Relaxed surfaces of Tl3Pd5 (P-3m1)

Miller indices refer to the conventional cell with roughly a = 9.3 Å, c = 5.7 Å. A slab's termination, or an adsorbate's site, needn't be the most stable one. Unless it was free, the lattice is the bulk crystal's, which may come from another functional.

A (10-10) slab (30 Pd and 18 Tl atoms), relaxed in r2SCAN with the first 20 atoms held:
48
Lattice="5.7068 0 0 0 9.2869 0 0 0 30.5429" pbc="T T F"
Tl 3.999 2.244 12.53
Tl 3.999 7.043 12.53
Pd 1.156 2.344 12.587
Pd 1.156 6.943 12.587
Pd 0 0 13.915
Pd 2.853 0 13.915
Tl 0 4.643 13.915
Pd 2.853 4.643 13.915
Pd 4.55 2.344 15.243
Pd 4.55 6.943 15.243
Tl 1.708 2.244 15.3
Tl 1.708 7.043 15.3
Pd 1.102 0 16.596
Tl 4.058 0 16.596
Pd 1.156 4.643 16.57
Tl 3.999 4.643 16.685
Pd 0 2.322 17.936
Pd 2.853 2.322 17.936
Pd 0 6.965 17.936
Pd 2.853 6.965 17.936
Tl 1.317 2.325 7.467
Pd 4.2 2.339 7.784
Tl 3.485 5.009 8.337
Tl 3.394 8.976 8.271
Pd 0.46 9.265 8.68
Pd 0.53 4.647 8.754
Pd 2.074 7.023 9.674
Pd 5.049 6.954 9.803
Pd 2.683 2.296 10.072
Pd 5.557 2.302 10.098
Pd 4.244 9.276 11.003
Pd 4.587 4.648 11.239
Tl 1.755 4.671 11.16
Tl 1.379 9.28 11.253
Tl 1.504 0.148 19.298
Pd 4.378 0.267 19.31
Tl 1.471 4.394 19.299
Pd 4.358 4.355 19.331
Tl 4.268 6.961 20.318
Pd 1.403 6.924 20.454
Pd 1.275 2.229 21.16
Tl 4.102 2.345 21.281
Pd 0.031 4.731 21.735
Pd 2.902 4.783 21.707
Pd 2.898 9.087 21.76
Tl 0.133 0.033 22.61
Pd 4.442 6.914 22.969
Tl 1.588 6.534 23.363

A (10-10) slab (30 Pd and 18 Tl atoms), relaxed in r2SCAN with the first 16 atoms held:
48
Lattice="5.7068 0 0 0 9.2869 0 0 0 29.1578" pbc="T T F"
Tl 3.999 2.244 12.53
Tl 3.999 7.043 12.53
Pd 1.156 2.344 12.587
Pd 1.156 6.943 12.587
Pd 0 0 13.915
Pd 2.853 0 13.915
Tl 0 4.643 13.915
Pd 2.853 4.643 13.915
Pd 4.55 2.344 15.243
Pd 4.55 6.943 15.243
Tl 1.708 2.244 15.3
Tl 1.708 7.043 15.3
Pd 1.102 0 16.596
Tl 4.058 0 16.596
Pd 1.156 4.643 16.57
Tl 3.999 4.643 16.685
Tl 1.108 2.301 7.207
Tl 1.108 6.986 7.207
Pd 4.123 2.314 7.658
Pd 4.123 6.973 7.658
Tl 3.008 0 8.337
Tl 3.004 4.643 8.299
Pd 0.085 4.643 8.431
Pd 0.118 0 8.553
Pd 2.569 2.303 10.042
Pd 2.569 6.984 10.042
Pd 5.432 2.347 10.073
Pd 5.432 6.94 10.073
Pd 4.113 0 10.969
Tl 1.208 4.643 10.975
Pd 4.034 4.643 11.066
Tl 1.216 0 11.179
Pd 2.865 2.291 17.927
Pd 2.865 6.996 17.927
Pd 0.004 2.328 17.99
Pd 0.004 6.959 17.99
Tl 1.61 0 19.208
Tl 1.491 4.643 19.221
Pd 4.514 0 19.274
Pd 4.381 4.643 19.257
Pd 1.313 2.28 20.743
Pd 1.313 7.007 20.743
Tl 4.169 2.367 20.842
Tl 4.169 6.92 20.842
Pd 2.972 0 21.62
Pd 2.773 4.643 21.613
Pd 5.698 4.643 21.623
Tl 0.262 0 22.382

A (11-20) slab (45 Pd and 27 Tl atoms), relaxed in r2SCAN with the first 24 atoms held:
72
Lattice="5.7068 0 0 0 16.0855 0 0 0 26.086" pbc="T T F"
Tl 1.708 1.385 11.843
Tl 3.999 14.7 11.843
Pd 4.55 1.328 11.943
Pd 0 4.021 11.921
Pd 2.853 4.021 11.921
Pd 1.156 6.715 11.899
Pd 4.55 9.37 11.899
Pd 0 12.064 11.921
Pd 2.853 12.064 11.921
Pd 1.156 14.758 11.943
Tl 3.999 6.658 11.998
Tl 1.708 9.428 11.998
Tl 0 0 14.243
Pd 2.853 0 14.243
Pd 1.156 2.655 14.243
Tl 3.999 2.77 14.243
Tl 1.649 5.362 14.243
Pd 4.605 5.362 14.243
Pd 0 8.043 14.243
Pd 2.853 8.043 14.243
Pd 1.102 10.724 14.243
Tl 4.058 10.724 14.243
Tl 1.708 13.315 14.243
Pd 4.55 13.43 14.243
Tl 4.497 6.424 6.747
Tl 1.209 9.661 6.747
Tl 1.858 1.449 6.909
Tl 3.849 14.636 6.909
Pd 4.743 1.193 7.448
Pd 1.783 6.849 7.44
Pd 3.924 9.237 7.44
Pd 0.964 14.893 7.448
Pd 2.954 4.004 7.516
Pd 0.095 4.061 7.496
Pd 5.612 12.024 7.496
Pd 2.753 12.082 7.516
Pd 1.276 2.459 9.421
Tl 0 8.043 9.359
Pd 4.431 13.626 9.421
Pd 2.853 0 9.576
Tl 4.192 2.713 9.638
Pd 4.379 5.498 9.569
Pd 1.327 10.588 9.569
Tl 1.515 13.373 9.638
Pd 0 0 9.739
Tl 1.546 5.181 9.658
Tl 4.161 10.905 9.658
Pd 2.853 8.043 9.786
Pd 4.534 1.346 16.515
Pd 0.121 3.955 16.477
Tl 4.151 6.777 16.498
Tl 1.556 9.309 16.498
Pd 5.586 12.13 16.477
Pd 1.172 14.74 16.515
Tl 1.701 1.449 16.634
Pd 3.004 4.056 16.559
Pd 2.703 12.029 16.559
Tl 4.006 14.636 16.634
Pd 1.257 6.531 16.685
Pd 4.449 9.555 16.685
Pd 0 0 18.672
Pd 2.853 0 18.651
Pd 4.999 5.282 18.689
Pd 2.853 8.043 18.666
Pd 0.708 10.803 18.689
Pd 1.205 2.802 18.864
Pd 4.502 13.284 18.864
Tl 4.151 2.501 19.129
Tl 2.182 5.332 19.126
Tl 3.525 10.754 19.126
Tl 1.556 13.584 19.129
Tl 0 8.043 19.291

A (10-11) slab (45 Pd and 27 Tl atoms), relaxed in r2SCAN with the first 24 atoms held:
72
Lattice="9.2869 0 0 4.6435 9.8617 0 0 0 26.3983" pbc="T T F"
Pd 4.643 1.542 11.854
Pd 9.287 1.594 11.884
Tl 6.888 6.463 11.874
Tl 11.686 6.463 11.874
Pd 2.322 3.325 12.007
Pd 6.965 3.325 12.007
Pd 4.643 8.256 12.007
Pd 9.287 8.256 12.007
Tl 2.244 0.187 12.14
Tl 7.043 0.187 12.14
Pd 4.643 5.056 12.13
Pd 9.287 5.108 12.159
Tl 9.287 3.186 14.127
Tl 4.643 3.293 14.124
Pd 6.987 8.155 14.159
Pd 11.587 8.155 14.159
Tl 4.643 0.046 14.334
Pd 9.287 0.046 14.334
Pd 6.965 4.976 14.334
Pd 11.609 4.976 14.334
Pd 2.344 1.797 14.509
Pd 6.943 1.797 14.509
Tl 9.287 6.66 14.544
Tl 4.643 6.767 14.541
Tl 2.308 3.171 7.044
Tl 6.979 3.171 7.044
Tl 6.898 6.796 7.178
Tl 11.676 6.796 7.178
Pd 9.287 8.201 7.385
Pd 4.643 8.276 7.402
Pd 2.346 0.028 7.536
Pd 6.941 0.028 7.536
Pd 9.287 4.839 7.524
Pd 4.643 4.946 7.53
Pd 9.287 1.738 7.606
Pd 4.643 1.864 7.562
Tl 4.643 0.03 9.521
Pd 6.968 4.937 9.455
Pd 11.606 4.937 9.455
Tl 9.287 6.61 9.638
Tl 4.643 9.763 9.595
Pd 2.323 1.704 9.712
Pd 6.964 1.704 9.712
Pd 4.643 6.612 9.713
Pd 6.988 8.288 9.834
Pd 11.585 8.288 9.834
Tl 9.287 3.381 9.9
Tl 4.643 3.476 9.888
Tl 6.811 9.765 16.499
Tl 11.763 9.765 16.499
Pd 4.643 1.706 16.604
Pd 9.287 1.781 16.596
Pd 9.287 4.874 16.552
Pd 7.02 6.657 16.594
Pd 11.554 6.657 16.594
Tl 2.36 3.481 16.747
Tl 6.927 3.481 16.747
Pd 4.643 5.068 16.734
Pd 9.287 8.39 16.822
Pd 4.643 8.184 16.884
Pd 2.4 1.593 18.726
Pd 6.887 1.593 18.726
Pd 9.287 3.367 18.848
Pd 6.978 8.308 18.822
Pd 11.596 8.308 18.822
Pd 2.416 5.103 18.894
Pd 6.871 5.103 18.894
Tl 9.287 6.429 18.969
Tl 4.643 6.709 19.207
Tl 4.643 0.007 19.324
Tl 9.287 0.339 19.311
Tl 4.643 3.343 19.464

A (0001) slab (30 Pd and 18 Tl atoms), relaxed in r2SCAN with the first 20 atoms held:
48
Lattice="9.2869 0 0 -4.6435 8.0427 0 0 0 25.8135" pbc="T T F"
Pd 2.3 1.328 11.21
Pd 6.987 1.328 11.21
Pd 0 5.362 11.155
Pd 4.643 5.387 11.21
Tl 4.643 2.681 11.702
Tl 0 2.77 11.761
Tl -2.244 6.658 11.761
Tl 2.244 6.658 11.761
Pd 0 0 12.907
Pd 4.643 0 12.907
Pd -2.322 4.021 12.907
Pd 2.322 4.021 12.907
Tl 2.399 1.385 14.052
Tl 6.888 1.385 14.052
Tl 4.643 5.273 14.052
Tl 0 5.362 14.111
Pd 0 2.655 14.604
Pd -2.344 6.715 14.604
Pd 2.344 6.715 14.604
Pd 4.643 2.681 14.659
Pd -2.29 4.046 7.624
Pd 2.29 4.046 7.624
Tl 4.643 5.512 7.785
Tl 0 5.512 8.162
Tl 2.599 1.363 8.294
Tl 6.688 1.363 8.294
Pd 0 2.782 9.003
Pd 4.643 3.052 9.011
Pd -2.356 6.694 8.971
Pd 2.356 6.694 8.971
Tl 0 0.041 9.811
Pd 4.643 0.016 9.992
Pd -2.312 4.038 10.216
Pd 2.312 4.038 10.216
Pd 0 8.041 15.603
Tl 4.643 8.031 15.655
Pd -2.307 4.04 15.832
Pd 2.307 4.04 15.832
Pd 2.319 1.284 16.831
Pd 6.968 1.284 16.831
Pd 4.643 5.417 16.838
Pd 0 5.473 16.836
Tl 4.643 2.754 17.493
Tl 0 2.851 17.529
Tl -2.305 6.587 17.762
Tl 2.305 6.587 17.762
Pd 0 0.089 18.246
Pd 4.643 0.064 18.185

A (21-30) slab (60 Pd and 36 Tl atoms), relaxed in r2SCAN with the first 36 atoms held:
96
Lattice="5.7068 0 0 0 24.5709 0 0 0 26.5884" pbc="T T F"
Tl 1.708 2.662 11.193
Pd 4.55 2.624 11.301
Tl 1.708 14.83 11.294
Pd 4.55 14.943 11.272
Tl 3.999 24.512 11.716
Pd 1.156 0.017 11.803
Pd 1.102 12.285 11.784
Tl 4.058 12.285 11.784
Pd 0 9.653 12.291
Pd 2.853 9.653 12.291
Pd 0 21.938 12.291
Pd 2.853 21.938 12.291
Tl 1.649 7.02 12.797
Pd 4.605 7.02 12.797
Pd 4.55 19.289 12.778
Tl 1.708 19.364 12.865
Pd 1.156 4.363 13.309
Tl 3.999 4.475 13.287
Pd 1.156 16.682 13.28
Tl 3.999 16.644 13.388
Tl 0 1.755 13.811
Pd 2.853 1.755 13.811
Pd 0 14.041 13.811
Pd 2.853 14.041 13.811
Tl 1.708 11.437 14.233
Pd 4.55 11.4 14.341
Tl 1.708 23.606 14.334
Pd 4.55 23.719 14.312
Tl 3.999 8.717 14.756
Pd 1.156 8.792 14.843
Pd 1.102 21.061 14.824
Tl 4.058 21.061 14.824
Pd 0 6.143 15.33
Pd 2.853 6.143 15.33
Pd 0 18.428 15.33
Pd 2.853 18.428 15.33
Tl 3.399 23.431 7.152
Tl 5.478 8.638 7.464
Tl 1.006 18.422 7.552
Pd 0.541 23.335 7.585
Pd 5.232 20.75 7.952
Pd 2.387 20.89 8.007
Pd 2.733 8.431 8.063
Tl 4.502 15.361 8.153
Pd 3.743 18.139 8.314
Tl 3.581 2.998 8.386
Tl 1.497 5.92 8.391
Pd 4.335 5.745 8.542
Pd 1.762 15.919 8.739
Pd 0.588 3.384 8.871
Pd 2.39 0.648 9.24
Pd 5.31 0.771 9.306
Tl 1.795 10.802 9.343
Pd 0.189 13.262 9.364
Pd 3.053 13.254 9.419
Pd 4.675 10.562 9.718
Pd 4.322 22.75 9.689
Tl 1.42 22.617 9.963
Pd 1.165 8.185 10.305
Pd 0.988 19.906 10.305
Tl 3.847 20.128 10.274
Tl 4.082 7.898 10.352
Tl 5.623 17.381 10.469
Pd 0.006 5.281 10.87
Pd 2.855 5.26 10.901
Pd 2.789 17.502 10.95
Pd 4.614 3.446 15.729
Tl 1.708 15.804 15.799
Pd 4.645 15.871 15.835
Tl 1.765 3.487 15.856
Tl 3.961 13.249 16.242
Pd 1.09 13.053 16.422
Tl 3.958 0.693 16.522
Pd 2.883 10.574 16.659
Pd 2.614 22.673 16.715
Pd 5.449 22.702 16.742
Pd 1.136 0.579 16.792
Pd 5.035 7.994 17.202
Pd 3.889 20.179 17.441
Tl 2.188 8.037 17.546
Tl 0.018 10.617 17.525
Tl 1.073 20.369 17.633
Pd 1.494 5.436 17.725
Pd 1.857 17.75 17.787
Tl 4.416 5.358 17.957
Pd 0.307 2.915 18.143
Pd 3.212 2.856 18.122
Pd 3.271 15.254 18.149
Tl 4.705 17.664 18.123
Pd 0.442 15.293 18.181
Pd 4.9 12.958 18.735
Pd 4.916 0.567 19.044
Pd 1.141 23.023 19.004
Tl 3.974 22.522 19.214
Tl 2.04 13.066 19.27
Tl 1.99 0.974 19.636

A (10-12) slab (60 Pd and 36 Tl atoms), relaxed in r2SCAN with the first 36 atoms held:
96
Lattice="9.2869 0 0 0 17.0678 0 0 0 25.1566" pbc="T T F"
Pd 2.3 0.27 10.588
Pd 6.987 0.27 10.588
Tl 2.244 8.754 10.617
Tl 7.043 8.754 10.617
Tl 0 1.908 11.234
Pd 4.643 1.908 11.234
Pd 0 10.442 11.234
Pd 4.643 10.442 11.234
Pd 2.3 3.546 11.88
Pd 6.987 3.546 11.88
Tl 4.643 4.986 11.891
Tl 0 5.09 11.917
Tl 2.244 12.13 11.85
Tl 7.043 12.13 11.85
Pd 4.643 13.512 11.945
Pd 0 13.554 11.988
Pd 2.322 6.652 12.578
Pd 6.965 6.652 12.578
Pd 2.322 15.186 12.578
Pd 6.965 15.186 12.578
Tl 4.643 8.214 13.24
Pd 4.643 16.818 13.168
Pd 0 16.86 13.211
Tl 2.399 1.174 13.306
Tl 6.888 1.174 13.306
Tl 0 8.318 13.266
Pd 2.344 9.758 13.277
Pd 6.943 9.758 13.277
Pd 0 2.862 13.923
Pd 4.643 2.862 13.923
Pd 0 11.396 13.923
Tl 4.643 11.396 13.923
Tl 2.399 4.551 14.539
Tl 6.888 4.551 14.539
Pd 2.344 13.034 14.569
Pd 6.943 13.034 14.569
Pd 7.399 4.983 7.589
Pd 2.563 13.325 7.599
Tl 0.505 6.414 7.79
Tl 5.095 9.517 7.768
Tl 7.161 16.226 7.812
Tl 2.476 16.457 7.76
Tl 4.896 6.149 7.994
Pd 7.286 7.759 8.132
Pd 2.798 7.909 8.144
Pd 0.25 14.877 8.102
Pd 4.752 15.034 8.073
Tl 7.245 2.38 8.436
Pd 0.24 9.376 8.634
Pd 0.172 0.736 8.701
Pd 4.785 0.851 8.716
Tl 0.253 12.202 8.695
Pd 2.726 10.743 8.772
Tl 2.643 2.757 9.043
Tl 4.783 12.536 9.136
Pd 7.117 11.059 9.224
Pd 0.17 3.992 9.324
Pd 5.155 3.808 9.365
Pd 2.501 5.613 9.837
Pd 7.079 14.079 9.826
Pd 2.398 14.282 10.04
Pd 7.037 5.708 10.063
Pd 0.022 7.276 10.449
Pd 4.638 7.408 10.58
Tl 9.282 15.773 10.621
Tl 4.69 15.882 10.637
Tl 0.047 14.489 14.519
Tl 4.638 14.599 14.536
Pd 9.282 5.896 14.577
Pd 4.666 6.028 14.708
Pd 2.393 7.596 15.094
Pd 7.041 16.09 15.117
Pd 7.144 7.691 15.32
Pd 2.435 16.293 15.33
Pd 4.813 9.312 15.833
Pd 0.511 9.496 15.791
Pd 2.474 2.246 15.932
Tl 0.139 0.769 16.021
Tl 7.286 10.547 16.113
Pd 7.37 2.562 16.385
Pd 0.142 12.453 16.441
Tl 4.897 1.102 16.462
Pd 4.884 3.928 16.523
Pd 4.815 12.568 16.455
Tl 2.602 10.925 16.721
Pd 7.441 5.395 17.012
Pd 2.643 5.545 17.024
Pd 0.109 15.338 17.084
Pd 4.893 15.495 17.055
Tl 0.252 7.155 17.162
Tl 2.518 14.146 17.344
Tl 0.451 3.787 17.389
Tl 5.148 6.89 17.366
Tl 7.119 13.915 17.397
Pd 2.755 8.321 17.568
Pd 7.206 17.047 17.558
